Relaxed structures from a DFT study of CHCCCH2CHC adsorbed on Ir(111)

They can include metastable forms and reference structures, such as a clean host or a free molecule. Learned potentials proposed many of the starting structures, and made any amorphous part.

A slab (C6H4Ir96), relaxed in rev-vdW-DF2 with the first 64 atoms held:
106
Lattice="10.9144 0 0 -5.4572 9.4522 0 0 0 27.5" pbc="T T F"
Ir 1.364 0.788 6
Ir 4.093 0.788 6
Ir 6.822 0.788 6
Ir 9.55 0.788 6
Ir 0 3.151 6
Ir 2.729 3.151 6
Ir 5.457 3.151 6
Ir 8.186 3.151 6
Ir -1.364 5.514 6
Ir 1.364 5.514 6
Ir 4.093 5.514 6
Ir 6.822 5.514 6
Ir -2.729 7.877 6
Ir 0 7.877 6
Ir 2.729 7.877 6
Ir 5.457 7.877 6
Ir 0 0 8.228
Ir 2.729 0 8.228
Ir 5.457 0 8.228
Ir 8.186 0 8.228
Ir -1.364 2.363 8.228
Ir 1.364 2.363 8.228
Ir 4.093 2.363 8.228
Ir 6.822 2.363 8.228
Ir -2.729 4.726 8.228
Ir 0 4.726 8.228
Ir 2.729 4.726 8.228
Ir 5.457 4.726 8.228
Ir -4.093 7.089 8.228
Ir -1.364 7.089 8.228
Ir 1.364 7.089 8.228
Ir 4.093 7.089 8.228
Ir 0 1.575 10.456
Ir 2.729 1.575 10.456
Ir 5.457 1.575 10.456
Ir 8.186 1.575 10.456
Ir -1.364 3.938 10.456
Ir 1.364 3.938 10.456
Ir 4.093 3.938 10.456
Ir 6.822 3.938 10.456
Ir -2.729 6.301 10.456
Ir 0 6.301 10.456
Ir 2.729 6.301 10.456
Ir 5.457 6.301 10.456
Ir -4.093 8.665 10.456
Ir -1.364 8.665 10.456
Ir 1.364 8.665 10.456
Ir 4.093 8.665 10.456
Ir 1.364 0.788 12.684
Ir 4.093 0.788 12.684
Ir 6.822 0.788 12.684
Ir 9.55 0.788 12.684
Ir 0 3.151 12.684
Ir 2.729 3.151 12.684
Ir 5.457 3.151 12.684
Ir 8.186 3.151 12.684
Ir -1.364 5.514 12.684
Ir 1.364 5.514 12.684
Ir 4.093 5.514 12.684
Ir 6.822 5.514 12.684
Ir -2.729 7.877 12.684
Ir 0 7.877 12.684
Ir 2.729 7.877 12.684
Ir 5.457 7.877 12.684
Ir 1.368 2.358 14.89
Ir 4.093 2.371 14.911
Ir 6.812 2.37 14.894
Ir 9.543 2.365 14.898
Ir -2.732 4.743 14.916
Ir 0.008 4.72 14.893
Ir 2.737 4.75 14.903
Ir 5.462 4.743 14.908
Ir -4.095 7.091 14.901
Ir -1.352 7.09 14.897
Ir 1.375 7.096 14.884
Ir 4.097 7.086 14.917
Ir -2.729 9.437 14.905
Ir -0.004 9.435 14.912
Ir 2.728 9.437 14.896
Ir 5.461 9.441 14.893
Ir 0.001 1.582 17.077
Ir 2.728 1.593 17.08
Ir 5.456 1.579 17.08
Ir 8.17 1.577 17.076
Ir -1.36 3.899 17.075
Ir 1.382 3.886 17.063
Ir 6.827 3.93 17.079
Ir 4.105 3.959 17.091
Ir 0.025 6.212 17.085
Ir 4.075 8.713 17.058
Ir -2.65 6.247 17.164
Ir 2.762 6.29 17.232
Ir 5.45 6.293 17.236
Ir -4.143 8.697 17.182
Ir -1.378 8.718 17.169
Ir 1.358 8.728 17.178
C 1.332 7.157 18.409
C -3.321 7.464 18.718
C 6.198 7.38 18.834
C -1.929 7.611 18.793
C 0.327 6.54 19.227
H 0.639 5.627 19.748
H 5.612 7.722 19.693
C -0.914 7.204 19.838
H -0.63 8.106 20.411
H -1.374 6.493 20.545

A slab (C6H4Ir96), relaxed in rev-vdW-DF2 with the first 64 atoms held:
106
Lattice="10.9144 0 0 -5.4572 9.4522 0 0 0 27.5" pbc="T T F"
Ir 1.364 0.788 6
Ir 4.093 0.788 6
Ir 6.822 0.788 6
Ir 9.55 0.788 6
Ir 0 3.151 6
Ir 2.729 3.151 6
Ir 5.457 3.151 6
Ir 8.186 3.151 6
Ir -1.364 5.514 6
Ir 1.364 5.514 6
Ir 4.093 5.514 6
Ir 6.822 5.514 6
Ir -2.729 7.877 6
Ir 0 7.877 6
Ir 2.729 7.877 6
Ir 5.457 7.877 6
Ir 0 0 8.228
Ir 2.729 0 8.228
Ir 5.457 0 8.228
Ir 8.186 0 8.228
Ir -1.364 2.363 8.228
Ir 1.364 2.363 8.228
Ir 4.093 2.363 8.228
Ir 6.822 2.363 8.228
Ir -2.729 4.726 8.228
Ir 0 4.726 8.228
Ir 2.729 4.726 8.228
Ir 5.457 4.726 8.228
Ir -4.093 7.089 8.228
Ir -1.364 7.089 8.228
Ir 1.364 7.089 8.228
Ir 4.093 7.089 8.228
Ir 0 1.575 10.456
Ir 2.729 1.575 10.456
Ir 5.457 1.575 10.456
Ir 8.186 1.575 10.456
Ir -1.364 3.938 10.456
Ir 1.364 3.938 10.456
Ir 4.093 3.938 10.456
Ir 6.822 3.938 10.456
Ir -2.729 6.301 10.456
Ir 0 6.301 10.456
Ir 2.729 6.301 10.456
Ir 5.457 6.301 10.456
Ir -4.093 8.665 10.456
Ir -1.364 8.665 10.456
Ir 1.364 8.665 10.456
Ir 4.093 8.665 10.456
Ir 1.364 0.788 12.684
Ir 4.093 0.788 12.684
Ir 6.822 0.788 12.684
Ir 9.55 0.788 12.684
Ir 0 3.151 12.684
Ir 2.729 3.151 12.684
Ir 5.457 3.151 12.684
Ir 8.186 3.151 12.684
Ir -1.364 5.514 12.684
Ir 1.364 5.514 12.684
Ir 4.093 5.514 12.684
Ir 6.822 5.514 12.684
Ir -2.729 7.877 12.684
Ir 0 7.877 12.684
Ir 2.729 7.877 12.684
Ir 5.457 7.877 12.684
Ir 2.72 0.003 14.9
Ir 5.467 0.014 14.885
Ir 8.192 0.004 14.895
Ir 10.904 0.001 14.917
Ir 6.855 2.342 14.935
Ir 1.359 2.369 14.9
Ir 4.101 2.358 14.899
Ir 9.551 2.352 14.904
Ir -2.717 4.705 14.914
Ir 0.006 4.718 14.898
Ir 2.724 4.721 14.889
Ir 5.468 4.714 14.908
Ir -4.091 7.086 14.893
Ir -1.359 7.088 14.879
Ir 1.38 7.094 14.897
Ir 4.104 7.095 14.902
Ir 0.031 1.531 17.148
Ir 2.747 1.561 17.081
Ir 5.433 1.592 17.082
Ir 4.101 3.932 17.081
Ir 6.835 3.931 17.09
Ir -2.729 6.32 17.073
Ir 2.749 6.258 17.053
Ir 5.485 6.268 17.081
Ir 0.001 6.362 17.057
Ir -4.067 8.648 17.085
Ir 1.285 8.61 17.137
Ir -1.374 8.669 17.074
Ir -1.365 4.034 17.176
Ir 1.432 3.951 17.196
Ir 4.158 8.57 17.187
Ir 8.181 1.587 17.362
C 2.577 9.292 18.399
C -0.586 2.894 18.717
C 0.204 4.031 18.808
C 9.65 1.701 18.866
C 3.569 8.907 19.336
H 0.202 4.747 19.634
C 9.713 0.65 19.941
H 3.473 7.979 19.905
H -0.16 0.45 20.24
H 9.158 0.988 20.838

A slab (C6H4Ir96), relaxed in rev-vdW-DF2 with the first 64 atoms held:
106
Lattice="10.9144 0 0 -5.4572 9.4522 0 0 0 27.5" pbc="T T F"
Ir 1.364 0.788 6
Ir 4.093 0.788 6
Ir 6.822 0.788 6
Ir 9.55 0.788 6
Ir 0 3.151 6
Ir 2.729 3.151 6
Ir 5.457 3.151 6
Ir 8.186 3.151 6
Ir -1.364 5.514 6
Ir 1.364 5.514 6
Ir 4.093 5.514 6
Ir 6.822 5.514 6
Ir -2.729 7.877 6
Ir 0 7.877 6
Ir 2.729 7.877 6
Ir 5.457 7.877 6
Ir 0 0 8.228
Ir 2.729 0 8.228
Ir 5.457 0 8.228
Ir 8.186 0 8.228
Ir -1.364 2.363 8.228
Ir 1.364 2.363 8.228
Ir 4.093 2.363 8.228
Ir 6.822 2.363 8.228
Ir -2.729 4.726 8.228
Ir 0 4.726 8.228
Ir 2.729 4.726 8.228
Ir 5.457 4.726 8.228
Ir -4.093 7.089 8.228
Ir -1.364 7.089 8.228
Ir 1.364 7.089 8.228
Ir 4.093 7.089 8.228
Ir 0 1.575 10.456
Ir 2.729 1.575 10.456
Ir 5.457 1.575 10.456
Ir 8.186 1.575 10.456
Ir -1.364 3.938 10.456
Ir 1.364 3.938 10.456
Ir 4.093 3.938 10.456
Ir 6.822 3.938 10.456
Ir -2.729 6.301 10.456
Ir 0 6.301 10.456
Ir 2.729 6.301 10.456
Ir 5.457 6.301 10.456
Ir -4.093 8.665 10.456
Ir -1.364 8.665 10.456
Ir 1.364 8.665 10.456
Ir 4.093 8.665 10.456
Ir 1.364 0.788 12.684
Ir 4.093 0.788 12.684
Ir 6.822 0.788 12.684
Ir 9.55 0.788 12.684
Ir 0 3.151 12.684
Ir 2.729 3.151 12.684
Ir 5.457 3.151 12.684
Ir 8.186 3.151 12.684
Ir -1.364 5.514 12.684
Ir 1.364 5.514 12.684
Ir 4.093 5.514 12.684
Ir 6.822 5.514 12.684
Ir -2.729 7.877 12.684
Ir 0 7.877 12.684
Ir 2.729 7.877 12.684
Ir 5.457 7.877 12.684
Ir 0.009 0.003 14.892
Ir 2.733 0.001 14.882
Ir 5.461 0.008 14.939
Ir 8.181 0.01 14.905
Ir 4.119 2.333 14.944
Ir 1.369 2.352 14.892
Ir 6.828 2.364 14.901
Ir 9.547 2.354 14.896
Ir 0.002 4.726 14.89
Ir 2.741 4.715 14.883
Ir 5.459 4.712 14.904
Ir 8.181 4.718 14.896
Ir -4.074 7.095 14.905
Ir -1.355 7.098 14.911
Ir 1.375 7.094 14.884
Ir 4.107 7.091 14.9
Ir -0.021 1.592 17.073
Ir 1.39 3.938 17.075
Ir -1.3 3.962 17.055
Ir 4.08 3.965 17.077
Ir -2.714 6.263 17.068
Ir 0.043 6.277 17.079
Ir 2.75 6.292 17.078
Ir 5.481 6.292 17.08
Ir 1.411 8.613 17.072
Ir 4.109 8.657 17.083
Ir 5.417 1.541 17.217
Ir 2.694 1.628 17.158
Ir 8.238 1.585 17.171
Ir 6.859 3.952 17.175
Ir -4.147 8.628 17.168
Ir -1.313 8.578 17.173
C 2.662 0.037 18.363
C 7.519 2.764 18.788
C 6.376 2.017 19.065
C 5.33 1.271 19.238
C -1.879 8.953 19.307
H 8.171 3.146 19.578
H -2.176 8.03 19.817
C 4.525 0.385 20.097
H -0.243 9.203 20.683
H 3.949 0.987 20.828

A slab (C6H4Ir96), relaxed in rev-vdW-DF2 with the first 64 atoms held:
106
Lattice="10.9144 0 0 -5.4572 9.4522 0 0 0 27.5" pbc="T T F"
Ir 1.364 0.788 6
Ir 4.093 0.788 6
Ir 6.822 0.788 6
Ir 9.55 0.788 6
Ir 0 3.151 6
Ir 2.729 3.151 6
Ir 5.457 3.151 6
Ir 8.186 3.151 6
Ir -1.364 5.514 6
Ir 1.364 5.514 6
Ir 4.093 5.514 6
Ir 6.822 5.514 6
Ir -2.729 7.877 6
Ir 0 7.877 6
Ir 2.729 7.877 6
Ir 5.457 7.877 6
Ir 0 0 8.228
Ir 2.729 0 8.228
Ir 5.457 0 8.228
Ir 8.186 0 8.228
Ir -1.364 2.363 8.228
Ir 1.364 2.363 8.228
Ir 4.093 2.363 8.228
Ir 6.822 2.363 8.228
Ir -2.729 4.726 8.228
Ir 0 4.726 8.228
Ir 2.729 4.726 8.228
Ir 5.457 4.726 8.228
Ir -4.093 7.089 8.228
Ir -1.364 7.089 8.228
Ir 1.364 7.089 8.228
Ir 4.093 7.089 8.228
Ir 0 1.575 10.456
Ir 2.729 1.575 10.456
Ir 5.457 1.575 10.456
Ir 8.186 1.575 10.456
Ir -1.364 3.938 10.456
Ir 1.364 3.938 10.456
Ir 4.093 3.938 10.456
Ir 6.822 3.938 10.456
Ir -2.729 6.301 10.456
Ir 0 6.301 10.456
Ir 2.729 6.301 10.456
Ir 5.457 6.301 10.456
Ir -4.093 8.665 10.456
Ir -1.364 8.665 10.456
Ir 1.364 8.665 10.456
Ir 4.093 8.665 10.456
Ir 1.364 0.788 12.684
Ir 4.093 0.788 12.684
Ir 6.822 0.788 12.684
Ir 9.55 0.788 12.684
Ir 0 3.151 12.684
Ir 2.729 3.151 12.684
Ir 5.457 3.151 12.684
Ir 8.186 3.151 12.684
Ir -1.364 5.514 12.684
Ir 1.364 5.514 12.684
Ir 4.093 5.514 12.684
Ir 6.822 5.514 12.684
Ir -2.729 7.877 12.684
Ir 0 7.877 12.684
Ir 2.729 7.877 12.684
Ir 5.457 7.877 12.684
Ir 0.019 0.001 14.928
Ir 2.738 0.001 14.889
Ir 8.187 0.004 14.91
Ir 1.375 2.348 14.915
Ir 4.088 2.35 14.92
Ir -1.359 2.357 14.903
Ir 6.839 2.358 14.89
Ir -2.719 4.736 14.9
Ir 0.003 4.723 14.907
Ir 2.723 4.72 14.895
Ir 5.462 4.722 14.895
Ir -4.078 7.092 14.901
Ir -1.363 7.088 14.899
Ir 1.361 7.095 14.892
Ir 4.095 7.091 14.889
Ir 0.014 9.45 14.887
Ir -0.016 1.58 17.086
Ir 5.457 1.698 17.115
Ir -1.376 3.93 17.084
Ir 1.375 3.925 17.088
Ir 4.072 3.971 17.073
Ir 6.833 3.99 17.063
Ir 0.029 6.292 17.076
Ir 2.708 6.315 17.076
Ir 5.41 6.268 17.069
Ir 4.124 8.632 17.085
Ir -1.328 8.661 17.1
Ir 2.767 1.597 17.239
Ir 8.221 1.571 17.225
Ir -2.699 6.272 17.226
Ir -4.15 8.648 17.198
Ir 1.393 8.636 17.186
C 6.796 0.737 18.431
C -2.7 8.669 18.707
C 3.507 0.397 18.8
C -3.297 7.411 18.826
C 5.804 1.385 19.24
H -3.893 7.067 19.676
C 4.561 0.721 19.842
H 6.138 2.291 19.759
H -0.622 9.247 20.379
H 4.125 1.414 20.582
